Relaxed structures from a DFT study of an adlayer of acac on Si-terminated PtSi(011) (axes b < a < c)

They can include metastable forms and reference structures, such as a clean host or a free molecule. Learned potentials proposed many of the starting structures, and made any amorphous part.

A slab (C25H35O10Pt48Si48), relaxed in rev-vdW-DF2 with the first 48 atoms held:
166
Lattice="13.2958 0 0 -5.9615 11.8844 0 0 0 27.5" pbc="T T F"
Si 6.135 1.099 6
Si 12.101 1.52 6
Si 1.321 4.07 6
Si 7.286 4.491 6
Si -3.494 7.041 6
Si 2.472 7.462 6
Si 4.988 10.012 6
Si -2.342 10.433 6
Pt 3.877 0.831 6.859
Pt 8.06 2.352 6.859
Pt -0.938 3.802 6.859
Pt 3.245 5.323 6.859
Pt 7.544 6.773 6.859
Pt -1.569 8.294 6.859
Pt 2.729 9.744 6.859
Pt 6.912 11.265 6.859
Pt 10.164 0.376 7.21
Pt 1.167 1.826 7.21
Pt 5.35 3.347 7.21
Pt 9.648 4.797 7.21
Pt 0.535 6.318 7.21
Pt 4.834 7.768 7.21
Pt -4.279 9.289 7.21
Pt 0.019 10.739 7.21
Si 7.906 0.108 8.069
Si 10.422 2.658 8.069
Si 3.091 3.079 8.069
Si 5.607 5.629 8.069
Si -1.723 6.051 8.069
Si 0.793 8.601 8.069
Si 6.758 9.022 8.069
Si -4.021 11.572 8.069
Si 4.608 0.151 9.099
Si 7.124 2.701 9.099
Si -0.206 3.122 9.099
Si 2.31 5.672 9.099
Si 8.275 6.093 9.099
Si -2.505 8.643 9.099
Si 3.461 9.065 9.099
Si 5.977 11.615 9.099
Pt 0.567 0.984 9.958
Pt 4.866 2.433 9.958
Pt 9.049 3.955 9.958
Pt 0.051 5.405 9.958
Pt 4.234 6.926 9.958
Pt 8.533 8.376 9.958
Pt -0.58 9.897 9.958
Pt 3.719 11.347 9.958
Pt 6.365 4.926 10.243
Pt 6.94 0.455 10.301
Pt 11.176 1.951 10.283
Pt 2.124 3.427 10.283
Pt -2.691 6.403 10.276
Pt 1.556 7.901 10.276
Pt 5.781 9.381 10.297
Pt -3.274 10.872 10.289
Si -0.697 7.6 11.043
Si 2.865 1.29 11.102
Si 8.941 1.633 11.093
Si -1.958 4.257 11.075
Si 4.11 4.625 11.052
Si 6.515 7.24 11.056
Si 1.709 10.201 11.114
Si 7.78 10.56 11.086
Si -0.457 1.216 12.296
Si 5.545 1.572 12.283
Si 8.047 4.144 12.267
Si 0.695 4.575 12.267
Si 3.213 7.163 12.279
Si 9.157 7.579 12.27
Si -1.618 10.136 12.29
Si 4.367 10.525 12.317
Pt 5.708 3.905 12.945
Pt 0.873 6.889 13.032
Pt 10.502 0.939 13.131
Pt 1.546 2.408 13.108
Pt 9.985 5.357 13.08
Pt 7.226 6.344 13.13
Pt -1.845 7.843 13.107
Pt -3.955 9.883 13.11
Pt 3.596 0.436 13.228
Pt 7.835 1.863 13.198
Pt -1.254 3.388 13.187
Pt 2.999 4.866 13.154
Pt 5.179 8.316 13.16
Pt 2.417 9.33 13.235
Pt 6.674 10.804 13.186
Pt 0.359 11.252 13.167
Si -1.067 5.714 14.013
Si 1.317 0.202 14.077
Si 3.848 2.771 14.097
Si 9.793 3.11 14.136
Si 4.98 6.011 14.052
Si 7.438 8.618 14.111
Si 0.127 8.958 14.127
Si 2.625 11.613 14.175
H 8.198 5.444 15.682
O 4.995 5.728 15.715
O -0.993 5.897 15.707
O 1.021 0.358 15.782
H 7.203 1.84 15.787
O 4.325 2.841 15.752
O 9.731 3.155 15.831
H 7.184 4.019 15.825
O 7.743 8.28 15.794
O -0.156 8.799 15.819
H 5.996 10.861 15.811
O 2.788 11.476 15.866
H 0.996 3.995 15.987
H -3.171 7.117 16.083
H 6.197 0.504 16.292
C 7.905 4.64 16.381
C -5.269 11.082 16.376
C 8.808 8.748 16.471
C 7.035 1.142 16.625
C 0.019 5.782 16.56
C -4.269 10.114 16.558
H -3.235 10.461 16.669
C 6.608 10.955 16.738
C 9.098 3.844 16.785
C 8.235 0.294 16.891
C 3.798 3.224 16.913
C 0.445 4.396 16.865
C 4.34 5.716 16.857
C -3.53 7.716 16.939
H 3.698 7.748 16.88
C 0.383 8.278 16.91
H -0.426 3.735 17.004
H 12.235 0.019 17.195
H 2.331 1.697 17.157
H 7.403 5.087 17.248
C 0.562 6.91 17.169
C 3.828 4.533 17.403
H 6.391 10.101 17.388
H 6.74 1.703 17.522
C 4.237 7.036 17.531
H -2.67 8.166 17.451
H 1.897 9.622 17.542
H 9.265 7.014 17.627
C 3.193 2.115 17.707
H 1.103 4.349 17.739
H 5.239 7.479 17.663
H 3.921 1.293 17.814
C 0.897 9.283 17.876
H 0.24 10.165 17.893
O 11.419 2.34 17.981
H 1.203 6.703 18.028
C 9.536 3.81 18.082
O 4.042 10.058 18.057
C 8.757 0.192 18.15
H 3.383 4.652 18.392
H 3.734 6.985 18.504
C 10.683 3.099 18.621
C 3.794 11.13 18.623
H 2.863 2.442 18.701
H 8.954 4.403 18.791
H 8.358 0.895 18.884
H 1.005 8.874 18.889
H 11.286 0.331 19.639
C 4.527 11.5 19.898
C 10.957 3.357 20.1
H -2.161 4.431 20.272
H 4.977 10.605 20.345
H 11.834 2.784 20.421
H 9.829 0.113 20.625
H 10.087 3.075 20.715

A slab (C30H42O12Pt48Si48), relaxed in rev-vdW-DF2 with the first 48 atoms held:
180
Lattice="13.2958 0 0 -5.9615 11.8844 0 0 0 27.5" pbc="T T F"
Si 6.135 1.099 6
Si 12.101 1.52 6
Si 1.321 4.07 6
Si 7.286 4.491 6
Si -3.494 7.041 6
Si 2.472 7.462 6
Si 4.988 10.012 6
Si -2.342 10.433 6
Pt 3.877 0.831 6.859
Pt 8.06 2.352 6.859
Pt -0.938 3.802 6.859
Pt 3.245 5.323 6.859
Pt 7.544 6.773 6.859
Pt -1.569 8.294 6.859
Pt 2.729 9.744 6.859
Pt 6.912 11.265 6.859
Pt 10.164 0.376 7.21
Pt 1.167 1.826 7.21
Pt 5.35 3.347 7.21
Pt 9.648 4.797 7.21
Pt 0.535 6.318 7.21
Pt 4.834 7.768 7.21
Pt -4.279 9.289 7.21
Pt 0.019 10.739 7.21
Si 7.906 0.108 8.069
Si 10.422 2.658 8.069
Si 3.091 3.079 8.069
Si 5.607 5.629 8.069
Si -1.723 6.051 8.069
Si 0.793 8.601 8.069
Si 6.758 9.022 8.069
Si -4.021 11.572 8.069
Si 4.608 0.151 9.099
Si 7.124 2.701 9.099
Si -0.206 3.122 9.099
Si 2.31 5.672 9.099
Si 8.275 6.093 9.099
Si -2.505 8.643 9.099
Si 3.461 9.065 9.099
Si 5.977 11.615 9.099
Pt 0.567 0.984 9.958
Pt 4.866 2.433 9.958
Pt 9.049 3.955 9.958
Pt 0.051 5.405 9.958
Pt 4.234 6.926 9.958
Pt 8.533 8.376 9.958
Pt -0.58 9.897 9.958
Pt 3.719 11.347 9.958
Pt 6.935 0.481 10.281
Pt 11.162 1.951 10.289
Pt 2.128 3.427 10.263
Pt 6.369 4.923 10.289
Pt -2.693 6.423 10.281
Pt 1.533 7.893 10.288
Pt 5.795 9.37 10.263
Pt -3.26 10.865 10.289
Si -1.964 4.273 11.048
Si 1.703 10.215 11.047
Si 2.865 1.286 11.092
Si 8.922 1.646 11.115
Si 4.125 4.612 11.053
Si 6.533 7.229 11.092
Si -0.706 7.588 11.115
Si 7.792 10.554 11.054
Si -0.462 1.184 12.265
Si 5.532 1.641 12.303
Si 8.016 4.183 12.296
Si 0.701 4.587 12.269
Si 3.205 7.126 12.264
Si 9.199 7.582 12.303
Si -1.613 10.124 12.296
Si 4.369 10.53 12.269
Pt 1.533 2.382 13.047
Pt 5.199 8.325 13.047
Pt 10.487 0.916 13.136
Pt -1.242 3.355 13.11
Pt 5.693 3.939 13.119
Pt 3.01 4.848 13.128
Pt 10.002 5.374 13.066
Pt 0.858 6.859 13.134
Pt 2.425 9.297 13.109
Pt -3.935 9.881 13.12
Pt 6.677 10.791 13.128
Pt 0.373 11.316 13.065
Pt 3.573 0.435 13.226
Pt 7.239 6.378 13.227
Pt -1.787 7.855 13.249
Pt 7.841 1.912 13.25
Si 1.272 0.166 14.101
Si 3.777 2.725 14.103
Si 9.839 3.121 14.09
Si -1.075 5.63 14.104
Si 4.938 6.11 14.1
Si 7.443 8.668 14.104
Si 0.21 9.062 14.089
Si 2.591 11.571 14.104
O 4.34 6.288 15.648
O 0.68 0.344 15.651
O 3.994 2.649 15.767
O 10.046 3.349 15.781
O -0.942 5.305 15.788
O 7.657 8.591 15.769
O 0.413 9.284 15.78
O 2.711 11.24 15.788
H 1.483 3.342 16.021
H 2.241 4.933 15.954
H 5.147 9.291 16.022
H 5.91 10.88 15.955
H 7.512 4.212 16.136
H -2.127 10.088 16.164
H -0.89 1.987 16.547
H 2.754 7.923 16.528
C 2.149 4.022 16.572
C 9.57 4.258 16.63
C 5.814 9.969 16.573
C -0.064 10.184 16.637
C 3.485 3.396 16.781
C 7.148 9.338 16.784
H 2.843 0.168 16.869
C 0.891 0.874 16.882
C -1.574 5.577 16.914
H 6.493 6.123 16.881
C 4.54 6.823 16.879
C 2.074 11.526 16.908
C 8.153 4.083 17.031
C -1.474 9.985 17.054
C 10.392 5.228 17.201
C 0.749 11.166 17.201
H 9.413 1.204 17.39
C -0.334 1.561 17.396
H 7.983 3.048 17.367
H -0.176 7.112 17.422
C 3.309 7.508 17.383
H -1.618 8.95 17.406
C 2.091 0.665 17.484
H 1.722 4.308 17.54
C 5.737 6.62 17.489
H 5.386 10.256 17.54
H 7.856 4.792 17.814
H -1.777 10.697 17.832
C 8.863 0.394 17.896
H 12.315 0.825 17.904
H 5.171 2.894 17.906
C 4.235 3.459 17.914
C -0.739 6.303 17.914
H 2.665 6.772 17.896
H 8.831 8.829 17.91
C 7.897 9.396 17.917
H -0.096 2.354 18.112
H 9.953 5.739 18.062
H 3.541 8.309 18.092
H 0.306 11.676 18.06
H 0.017 5.614 18.333
H 3.668 11.606 18.322
H 8.261 0.789 18.724
H -1.337 6.694 18.746
C 2.521 0.901 18.857
C 6.155 6.858 18.865
O 3.648 0.507 19.202
C 3.877 4.121 19.162
O 7.279 6.461 19.219
C 7.54 10.058 19.166
O 2.892 4.859 19.32
O 6.558 10.8 19.324
H 1.432 2.609 19.617
H 5.06 8.57 19.607
H 0.651 1.042 19.948
C 1.621 1.557 19.88
H 4.281 7.003 19.944
C 5.25 7.519 19.879
H 5.835 4.148 20.079
H -3.798 10.072 20.084
C 4.808 3.83 20.321
C -4.827 9.761 20.326
H 4.837 2.743 20.503
H 8.49 8.674 20.508
H 2.124 1.526 20.854
H 5.747 7.496 20.856
H 4.465 4.352 21.222
H 8.129 10.285 21.226

A slab (C30H42O12Pt48Si48), relaxed in rev-vdW-DF2 with the first 48 atoms held:
180
Lattice="13.2958 0 0 -5.9615 11.8844 0 0 0 27.5" pbc="T T F"
Si 6.135 1.099 6
Si 12.101 1.52 6
Si 1.321 4.07 6
Si 7.286 4.491 6
Si -3.494 7.041 6
Si 2.472 7.462 6
Si 4.988 10.012 6
Si -2.342 10.433 6
Pt 3.877 0.831 6.859
Pt 8.06 2.352 6.859
Pt -0.938 3.802 6.859
Pt 3.245 5.323 6.859
Pt 7.544 6.773 6.859
Pt -1.569 8.294 6.859
Pt 2.729 9.744 6.859
Pt 6.912 11.265 6.859
Pt 10.164 0.376 7.21
Pt 1.167 1.826 7.21
Pt 5.35 3.347 7.21
Pt 9.648 4.797 7.21
Pt 0.535 6.318 7.21
Pt 4.834 7.768 7.21
Pt -4.279 9.289 7.21
Pt 0.019 10.739 7.21
Si 7.906 0.108 8.069
Si 10.422 2.658 8.069
Si 3.091 3.079 8.069
Si 5.607 5.629 8.069
Si -1.723 6.051 8.069
Si 0.793 8.601 8.069
Si 6.758 9.022 8.069
Si -4.021 11.572 8.069
Si 4.608 0.151 9.099
Si 7.124 2.701 9.099
Si -0.206 3.122 9.099
Si 2.31 5.672 9.099
Si 8.275 6.093 9.099
Si -2.505 8.643 9.099
Si 3.461 9.065 9.099
Si 5.977 11.615 9.099
Pt 0.567 0.984 9.958
Pt 4.866 2.433 9.958
Pt 9.049 3.955 9.958
Pt 0.051 5.405 9.958
Pt 4.234 6.926 9.958
Pt 8.533 8.376 9.958
Pt -0.58 9.897 9.958
Pt 3.719 11.347 9.958
Pt 6.935 0.479 10.272
Pt 11.162 1.95 10.303
Pt 2.13 3.429 10.266
Pt 6.367 4.92 10.274
Pt -2.691 6.418 10.273
Pt 1.538 7.892 10.283
Pt 5.791 9.377 10.273
Pt -3.265 10.864 10.293
Si 1.71 10.214 11.047
Si 2.864 1.286 11.099
Si 8.924 1.642 11.12
Si -1.961 4.269 11.056
Si 4.123 4.615 11.061
Si 6.524 7.234 11.065
Si -0.705 7.589 11.095
Si 7.788 10.556 11.068
Si -0.469 1.179 12.28
Si 5.529 1.635 12.301
Si 8.031 4.177 12.287
Si 0.707 4.573 12.268
Si 3.204 7.126 12.265
Si 9.193 7.59 12.293
Si -1.628 10.121 12.293
Si 4.373 10.541 12.281
Pt 1.536 2.373 13.048
Pt 0.367 11.313 13.02
Pt -1.244 3.353 13.131
Pt 5.693 3.936 13.083
Pt 10.014 5.387 13.051
Pt 0.865 6.857 13.105
Pt 5.182 8.319 13.07
Pt 2.427 9.309 13.122
Pt -3.941 9.875 13.139
Pt 3.571 0.429 13.234
Pt 10.482 0.915 13.196
Pt 3.012 4.852 13.15
Pt 7.234 6.369 13.164
Pt -1.79 7.846 13.218
Pt 6.677 10.786 13.15
Pt 7.839 1.915 13.251
Si 1.279 0.16 14.117
Si 3.793 2.722 14.108
Si 9.827 3.154 14.102
Si -1.053 5.632 14.085
Si 4.955 6.091 14.105
Si 7.43 8.644 14.108
Si 0.198 9.056 14.067
Si 2.564 11.577 14.122
O 0.69 0.374 15.665
H 7.53 4.458 15.744
H 3.247 8.288 15.733
O 4.045 2.654 15.773
O 9.96 3.537 15.789
H 2.181 4.765 15.8
O -0.8 5.357 15.77
O 4.808 6.074 15.766
O 7.645 8.441 15.765
O 0.199 9.177 15.763
O 2.333 11.233 15.814
H 1.448 3.184 16.002
H 5.194 9.298 16.093
H 6.086 10.816 16.058
H 7.54 1.952 16.183
H 2.315 6.882 16.22
C 9.563 4.646 16.416
H -2.372 9.52 16.387
C 2.097 3.918 16.506
C 8.1 4.86 16.596
C 3.103 7.572 16.564
C 1.459 11.801 16.643
H 7.868 5.927 16.713
C 5.914 9.906 16.658
C -0.329 10.002 16.66
H 2.922 0.067 16.794
H -0.895 1.794 16.781
C 3.44 3.343 16.78
C 4.361 6.822 16.82
C 7.186 9.151 16.836
C 0.957 0.759 16.937
C -1.431 5.599 16.901
C 7.745 1.3 17.063
C 10.482 5.464 17.074
C 0.265 11.2 17.054
C -1.632 9.553 17.214
H 8.816 1.408 17.289
H 1.658 4.274 17.441
H 2.746 8.119 17.439
C 2.181 0.502 17.471
H 7.758 4.326 17.502
C -0.242 1.395 17.571
H 0.147 6.856 17.628
H -1.545 8.519 17.579
H 5.512 10.201 17.633
H -0.319 11.76 17.791
H 7.128 1.638 17.904
H 6.008 6.111 17.862
H 10.056 6.063 17.885
C 5.119 6.738 17.943
H 8.809 8.427 17.938
H 5.074 2.921 18.014
C 4.106 3.424 17.962
C -0.555 6.095 18.002
C 7.919 9.061 17.977
H -1.987 10.213 18.013
H 12.493 0.643 18.15
H 0.038 2.205 18.254
H 0.067 5.269 18.389
C 2.656 0.673 18.839
H -1.141 6.487 18.842
O 3.821 0.331 19.111
H 3.735 9.083 19.056
C 3.629 4.058 19.192
O 2.576 4.704 19.3
C 4.984 7.322 19.277
C 7.614 9.698 19.259
O 6.722 10.538 19.428
H 2.87 7.613 19.591
C 3.808 8.182 19.684
H 1.531 2.266 19.772
C 1.771 1.204 19.942
H 0.824 0.649 20.003
O 5.873 7.076 20.102
H 5.488 4.393 20.224
H -3.745 9.318 20.155
C 4.534 3.865 20.39
C 8.482 9.257 20.417
H 4.76 2.796 20.527
H 8.249 8.206 20.652
H 3.949 8.487 20.727
H 2.314 1.117 20.891
H 4.059 4.274 21.289
H 8.278 9.877 21.297

A slab (C30H42O12Pt48Si48), relaxed in rev-vdW-DF2 with the first 48 atoms held:
180
Lattice="13.2958 0 0 -5.9615 11.8844 0 0 0 27.5" pbc="T T F"
Si 6.135 1.099 6
Si 12.101 1.52 6
Si 1.321 4.07 6
Si 7.286 4.491 6
Si -3.494 7.041 6
Si 2.472 7.462 6
Si 4.988 10.012 6
Si -2.342 10.433 6
Pt 3.877 0.831 6.859
Pt 8.06 2.352 6.859
Pt -0.938 3.802 6.859
Pt 3.245 5.323 6.859
Pt 7.544 6.773 6.859
Pt -1.569 8.294 6.859
Pt 2.729 9.744 6.859
Pt 6.912 11.265 6.859
Pt 10.164 0.376 7.21
Pt 1.167 1.826 7.21
Pt 5.35 3.347 7.21
Pt 9.648 4.797 7.21
Pt 0.535 6.318 7.21
Pt 4.834 7.768 7.21
Pt -4.279 9.289 7.21
Pt 0.019 10.739 7.21
Si 7.906 0.108 8.069
Si 10.422 2.658 8.069
Si 3.091 3.079 8.069
Si 5.607 5.629 8.069
Si -1.723 6.051 8.069
Si 0.793 8.601 8.069
Si 6.758 9.022 8.069
Si -4.021 11.572 8.069
Si 4.608 0.151 9.099
Si 7.124 2.701 9.099
Si -0.206 3.122 9.099
Si 2.31 5.672 9.099
Si 8.275 6.093 9.099
Si -2.505 8.643 9.099
Si 3.461 9.065 9.099
Si 5.977 11.615 9.099
Pt 0.567 0.984 9.958
Pt 4.866 2.433 9.958
Pt 9.049 3.955 9.958
Pt 0.051 5.405 9.958
Pt 4.234 6.926 9.958
Pt 8.533 8.376 9.958
Pt -0.58 9.897 9.958
Pt 3.719 11.347 9.958
Pt 6.935 0.48 10.281
Pt 11.162 1.951 10.288
Pt 2.128 3.428 10.263
Pt 6.369 4.922 10.289
Pt -2.694 6.423 10.281
Pt 1.533 7.893 10.289
Pt 5.795 9.37 10.263
Pt -3.259 10.865 10.289
Si -1.964 4.273 11.047
Si 1.703 10.215 11.047
Si 2.865 1.286 11.092
Si 8.922 1.646 11.114
Si 4.125 4.612 11.054
Si 6.533 7.228 11.092
Si -0.707 7.588 11.116
Si 7.792 10.554 11.053
Si -0.462 1.184 12.264
Si 5.531 1.64 12.304
Si 8.015 4.182 12.296
Si 0.701 4.588 12.269
Si 3.205 7.126 12.265
Si 9.199 7.583 12.304
Si -1.613 10.125 12.297
Si 4.369 10.529 12.269
Pt 1.532 2.383 13.046
Pt 5.2 8.324 13.047
Pt 10.487 0.916 13.133
Pt -1.242 3.355 13.109
Pt 5.693 3.938 13.12
Pt 3.01 4.848 13.128
Pt 10.001 5.374 13.065
Pt 0.857 6.858 13.137
Pt 2.425 9.297 13.11
Pt -3.936 9.881 13.119
Pt 6.677 10.79 13.128
Pt 0.373 11.316 13.067
Pt 3.572 0.436 13.227
Pt 7.841 1.912 13.249
Pt 7.24 6.377 13.227
Pt -1.788 7.855 13.251
Si 1.27 0.168 14.1
Si 3.775 2.726 14.105
Si 9.838 3.12 14.088
Si -1.078 5.629 14.105
Si 4.939 6.109 14.101
Si 7.445 8.667 14.103
Si 0.21 9.063 14.091
Si 2.593 11.572 14.103
O 0.672 0.348 15.648
O 4.343 6.289 15.65
O 3.986 2.65 15.77
O 10.038 3.341 15.779
O -0.961 5.298 15.789
O 7.663 8.591 15.767
O 0.419 9.293 15.782
O 2.729 11.248 15.787
H 1.475 3.351 16.02
H 2.238 4.939 15.954
H 5.152 9.285 16.019
H 5.909 10.876 15.958
H -2.113 10.162 16.135
H 7.496 4.149 16.158
H -0.915 1.979 16.53
H 2.775 7.933 16.546
C 2.142 4.029 16.572
C 9.558 4.241 16.634
C 5.817 9.963 16.573
C -0.055 10.203 16.63
C 3.476 3.398 16.784
C 7.152 9.336 16.782
H 2.826 0.182 16.88
C 0.872 0.882 16.879
C -1.601 5.585 16.908
H 6.506 6.111 16.868
C 4.554 6.818 16.881
C 2.098 11.52 16.913
C 8.148 4.042 17.049
C -1.473 10.031 17.03
C 10.37 5.224 17.199
C 0.769 11.171 17.202
H 9.459 1.171 17.419
C -0.359 1.565 17.384
H 8.003 3.006 17.395
H -0.226 7.149 17.39
C 3.329 7.505 17.395
H -1.646 8.996 17.366
C 2.069 0.679 17.489
H 1.714 4.316 17.539
C 5.754 6.608 17.483
H 5.388 10.246 17.541
H 7.844 4.75 17.828
H -1.768 10.741 17.813
C 8.896 0.362 17.913
H 12.295 0.829 17.899
H 5.158 2.889 17.912
C 4.224 3.457 17.918
C -0.776 6.34 17.896
H 2.681 6.769 17.901
H 8.837 8.833 17.909
C 7.902 9.398 17.916
H -0.127 2.367 18.093
H 9.925 5.735 18.056
H 3.568 8.297 18.113
H 0.33 11.682 18.063
H -0.009 5.668 18.324
H 3.69 11.557 18.332
H 8.299 0.754 18.745
H -1.379 6.735 18.723
C 2.489 0.916 18.865
C 6.183 6.843 18.856
O 3.612 0.52 19.218
C 3.866 4.12 19.166
O 7.31 6.446 19.202
C 7.542 10.059 19.164
O 2.884 4.862 19.323
O 6.557 10.798 19.321
H 1.391 2.626 19.608
H 5.096 8.552 19.616
H 0.614 1.058 19.945
C 1.583 1.576 19.879
H 4.313 6.986 19.947
C 5.284 7.499 19.879
H 5.823 4.137 20.087
H -3.799 10.091 20.087
C 4.794 3.823 20.327
C -4.825 9.767 20.325
H 4.817 2.736 20.508
H 8.503 8.68 20.503
H 2.08 1.553 20.856
H 5.786 7.467 20.854
H 4.451 4.346 21.227
H 8.123 10.285 21.226

A slab (C35H49O14Pt48Si48), relaxed in rev-vdW-DF2 with the first 48 atoms held:
194
Lattice="13.2958 0 0 -5.9615 11.8844 0 0 0 27.5" pbc="T T F"
Si 6.135 1.099 6
Si 12.101 1.52 6
Si 1.321 4.07 6
Si 7.286 4.491 6
Si -3.494 7.041 6
Si 2.472 7.462 6
Si 4.988 10.012 6
Si -2.342 10.433 6
Pt 3.877 0.831 6.859
Pt 8.06 2.352 6.859
Pt -0.938 3.802 6.859
Pt 3.245 5.323 6.859
Pt 7.544 6.773 6.859
Pt -1.569 8.294 6.859
Pt 2.729 9.744 6.859
Pt 6.912 11.265 6.859
Pt 10.164 0.376 7.21
Pt 1.167 1.826 7.21
Pt 5.35 3.347 7.21
Pt 9.648 4.797 7.21
Pt 0.535 6.318 7.21
Pt 4.834 7.768 7.21
Pt -4.279 9.289 7.21
Pt 0.019 10.739 7.21
Si 7.906 0.108 8.069
Si 10.422 2.658 8.069
Si 3.091 3.079 8.069
Si 5.607 5.629 8.069
Si -1.723 6.051 8.069
Si 0.793 8.601 8.069
Si 6.758 9.022 8.069
Si -4.021 11.572 8.069
Si 4.608 0.151 9.099
Si 7.124 2.701 9.099
Si -0.206 3.122 9.099
Si 2.31 5.672 9.099
Si 8.275 6.093 9.099
Si -2.505 8.643 9.099
Si 3.461 9.065 9.099
Si 5.977 11.615 9.099
Pt 0.567 0.984 9.958
Pt 4.866 2.433 9.958
Pt 9.049 3.955 9.958
Pt 0.051 5.405 9.958
Pt 4.234 6.926 9.958
Pt 8.533 8.376 9.958
Pt -0.58 9.897 9.958
Pt 3.719 11.347 9.958
Pt 6.938 0.478 10.276
Pt 11.156 1.953 10.314
Pt 2.124 3.43 10.274
Pt 6.377 4.922 10.274
Pt -2.697 6.412 10.261
Pt 1.546 7.894 10.274
Pt 5.793 9.374 10.273
Pt -3.266 10.864 10.276
Si 1.719 10.217 11.05
Si 2.86 1.286 11.082
Si -1.987 4.269 11.078
Si 4.13 4.613 11.056
Si 6.531 7.23 11.078
Si -0.708 7.589 11.052
Si 7.782 10.563 11.06
Si 8.934 1.636 11.162
Si -0.515 1.194 12.3
Si 5.558 1.631 12.287
Si 8.058 4.146 12.317
Si 0.696 4.543 12.263
Si 3.232 7.129 12.26
Si 9.2 7.551 12.289
Si -1.616 10.114 12.266
Si 4.377 10.575 12.303
Pt 0.368 11.282 13.05
Pt 1.52 2.351 13.068
Pt -1.27 3.366 13.144
Pt 5.69 3.943 13.058
Pt 3.003 4.857 13.138
Pt 10.038 5.353 13.064
Pt 0.886 6.844 13.058
Pt 5.2 8.322 13.075
Pt 2.454 9.305 13.121
Pt -3.933 9.859 13.071
Pt 3.599 0.428 13.193
Pt 7.819 1.889 13.248
Pt 7.253 6.366 13.178
Pt -1.783 7.83 13.167
Pt 6.68 10.804 13.15
Pt 10.427 0.93 13.275
Si 0.208 9.01 13.984
Si 1.326 0.119 14.086
Si 3.789 2.734 14.079
Si -1.034 5.668 14.058
Si 4.975 6.083 14.093
Si 7.452 8.658 14.108
Si 2.523 11.559 14.181
Si 9.861 3.229 14.486
O 8.697 4.083 15.439
O 1.09 0.056 15.732
O -0.853 5.304 15.694
O 0.281 9.08 15.671
O 4.011 2.725 15.759
H 1.976 4.758 15.811
O 4.817 6.07 15.754
H 3.222 8.23 15.763
O 7.662 8.61 15.778
H 1.416 3.097 15.875
H 5.149 9.317 15.897
H -2.406 9.903 15.909
O 2.507 11.221 15.917
H 6.445 2.655 16.032
O 10.801 2.921 15.992
H 5.92 10.897 15.989
H 7.927 1.758 16.378
H 2.355 6.82 16.35
C 1.967 3.856 16.452
C -0.352 9.939 16.488
C 5.777 9.948 16.541
C 8.113 3.861 16.616
C 3.142 7.54 16.624
H -0.49 1.548 16.727
C 7.31 2.605 16.714
C 3.356 3.408 16.734
H 3.392 0.179 16.773
O 9.733 6.403 16.818
C 4.431 6.824 16.818
C 7.092 9.298 16.796
C -1.774 9.607 16.771
C 1.352 0.595 16.945
H -1.909 8.518 16.863
C -0.92 5.322 16.993
H 0.077 7.212 17.022
C 1.773 11.173 17.001
C 0.376 10.918 17.113
C 11.035 3.197 17.247
H 1.464 4.094 17.394
C 2.612 0.526 17.451
H 2.823 8.101 17.506
H 5.287 10.169 17.495
C 0.123 1.165 17.553
H 6.954 2.417 17.736
C -1.531 4.293 17.709
C 8.242 4.729 17.663
H 6.173 6.183 17.735
C -0.217 6.42 17.717
H -2.142 10.114 17.669
H 10.688 1.177 17.82
C 9.129 5.887 17.763
C 4.008 3.589 17.914
C 5.263 6.768 17.892
H 5.001 3.151 17.997
H 8.724 8.786 17.992
C 7.771 9.318 17.98
H -0.119 11.405 17.965
H 12.841 0.382 18.072
C 10.554 2.18 18.239
H 0.686 6.016 18.212
H 3.579 11.38 18.159
H 0.333 1.975 18.258
C 2.493 11.42 18.289
H 9.482 2.328 18.427
H -0.865 6.828 18.507
H 7.698 4.464 18.574
H 8.177 0.523 18.694
C 3.067 0.76 18.814
H -1.424 4.363 18.793
H 2.183 10.684 19.045
O 4.258 0.541 19.098
C 3.49 4.238 19.11
H 11.086 2.249 19.196
O 2.424 4.874 19.18
C 9.312 6.383 19.185
H -3.296 7.237 19.21
C 5.151 7.295 19.246
H 3.839 9.007 19.16
C 7.32 9.919 19.227
O 6.3 10.621 19.354
H 8.335 6.663 19.611
H 3.031 7.475 19.617
C 3.949 8.073 19.73
H 1.818 2.247 19.773
H 9.713 5.572 19.816
H 1.209 0.59 19.943
C 2.124 1.198 19.916
O 6.074 7.06 20.042
H 5.319 4.601 20.192
H -4.048 9.617 20.207
C 4.362 4.074 20.339
C 8.174 9.634 20.446
H 4.594 3.01 20.502
H 4.101 8.322 20.786
H 7.895 8.642 20.834
H 2.65 1.115 20.874
H 3.859 4.496 21.217
H 7.969 10.378 21.225
